Relaxed surfaces of CsBiTe2 (R-3m)

Miller indices refer to the conventional cell with roughly a = 4.7 Å, c = 26.5 Å. A slab's termination, or an adsorbate's site, needn't be the most stable one. Unless it was free, the lattice is the bulk crystal's, which may come from another functional.

A (10-14) slab (5 Bi, 5 Cs and 10 Te atoms), relaxed in r2SCAN+rVV10:
20
Lattice="4.577 0 0 0 10.3558 0 0 0 30.5124" pbc="T T F"
Cs 2.289 4.205 8.142
Te 0 7.282 8.239
Te 0 1.256 8.729
Bi 2.289 9.307 8.746
Te 2.289 9.357 11.679
Bi 0 1.263 11.777
Cs 0 6.329 11.83
Te 2.289 3.354 12.063
Te 0 0.985 15.005
Bi 2.289 3.155 15.256
Cs 2.289 8.333 15.256
Te 0 5.325 15.508
Te 2.289 2.956 18.449
Bi 0 5.047 18.735
Cs 0 10.337 18.682
Te 2.289 7.308 18.833
Te 0 5.054 21.784
Bi 2.289 7.359 21.766
Te 0 9.384 22.274
Cs 2.289 2.104 22.371

A (10-11) slab (8 Bi, 8 Cs and 16 Te atoms), relaxed in r2SCAN+rVV10:
32
Lattice="9.1541 0 0 -2.2885 9.0031 0 0 0 32.0636" pbc="T T F"
Cs -0.018 0.069 8.084
Te 2.266 2.886 9.073
Te 6.872 2.876 9.082
Bi -0.005 4.45 10.307
Bi 4.557 4.534 10.375
Te 2.31 6.653 11.214
Te 6.833 6.72 11.172
Cs 2.356 0.545 11.97
Cs 6.797 0.557 12.021
Te -0.008 3.437 13.076
Te 4.579 3.462 13.105
Bi 2.27 5.526 14.001
Bi 6.88 5.544 14.022
Te 0.004 7.342 15.108
Te 4.571 7.306 15.174
Cs 0.002 1.161 16.016
Cs 4.576 1.166 16.048
Te 6.871 4.024 16.89
Te 2.285 3.988 16.955
Bi 4.563 5.786 18.041
Bi 0.018 5.804 18.063
Te 2.297 7.893 18.987
Te 6.864 7.868 18.959
Cs 6.934 1.77 20.043
Cs 2.221 1.782 20.093
Te -0.021 4.677 20.849
Te 4.61 4.61 20.892
Bi 6.886 6.796 21.688
Bi 2.294 6.88 21.756
Te 0.022 8.444 22.991
Te 4.571 8.454 22.982
Cs 4.595 2.258 23.98

A (10-17) slab (12 Bi, 12 Cs and 24 Te atoms), relaxed in r2SCAN+rVV10:
48
Lattice="9.1541 0 0 -2.2885 12.8395 0 0 0 32.8761" pbc="T T F"
Cs 6.867 12.425 8.104
Te 0.048 9.976 9.287
Te 4.532 9.968 9.283
Te -0.009 5.664 9.937
Te 4.589 5.696 9.946
Bi 2.28 7.716 9.922
Bi 6.867 7.874 9.896
Cs 2.333 2.873 10.867
Cs 6.824 2.855 10.859
Te 0.002 0.075 11.903
Te 4.576 0.057 11.956
Bi 0.006 10.809 12.212
Bi 4.572 10.808 12.201
Te 2.287 8.589 12.734
Te 6.867 8.605 12.727
Cs -0.008 5.692 13.686
Cs 4.585 5.707 13.695
Te 2.294 2.871 14.73
Te 6.859 2.86 14.704
Bi -0.013 0.706 15.122
Bi 4.589 0.686 15.081
Te -0.008 11.39 15.405
Te 4.585 11.388 15.4
Cs 2.284 8.574 16.442
Cs 6.87 8.558 16.434
Te 0.008 5.742 17.471
Te 4.569 5.744 17.476
Bi 2.301 3.587 17.754
Bi 6.854 3.607 17.795
Te -0.006 1.421 18.146
Te 4.583 1.433 18.172
Cs 0.008 11.44 19.191
Cs 4.569 11.425 19.181
Te 2.287 8.527 20.149
Te 6.867 8.543 20.143
Bi -0.006 6.323 20.664
Bi 4.582 6.324 20.676
Te 6.867 4.235 20.92
Te 2.287 4.218 20.973
Cs -0.045 1.42 22.009
Cs 4.619 1.438 22.017
Te 4.565 11.436 22.93
Te 0.009 11.468 22.939
Bi 2.287 9.258 22.98
Bi 6.874 9.416 22.954
Te -0.048 7.156 23.589
Te 4.622 7.164 23.593
Cs 2.287 4.707 24.773

A (1 0 -1 10) slab (7 Bi, 7 Cs and 14 Te atoms), relaxed in r2SCAN+rVV10:
28
Lattice="4.577 0 0 0 15.9338 0 0 0 31.0799" pbc="T T F"
Cs 0 6.993 7.6
Te 0 3.478 8.263
Bi 2.289 1.439 9.229
Te 0 15.283 9.608
Te 2.289 6.86 10.442
Cs 2.289 12.513 10.925
Bi 0 4.781 11.074
Te 2.289 2.685 11.887
Te 0 10.026 12.627
Cs 0 15.902 13.291
Bi 2.289 8.021 13.431
Te 0 5.906 14.07
Te 2.289 13.29 14.761
Cs 2.289 3.287 15.54
Bi 0 11.254 15.54
Te 2.289 9.218 16.319
Te 0 0.668 17.01
Bi 2.289 14.487 17.649
Cs 0 6.606 17.789
Te 0 12.481 18.453
Te 2.289 3.889 19.193
Bi 0 1.792 20.006
Cs 2.289 9.995 20.154
Te 2.289 15.648 20.637
Te 0 7.225 21.472
Bi 2.289 5.135 21.851
Te 0 3.095 22.817
Cs 0 15.514 23.48
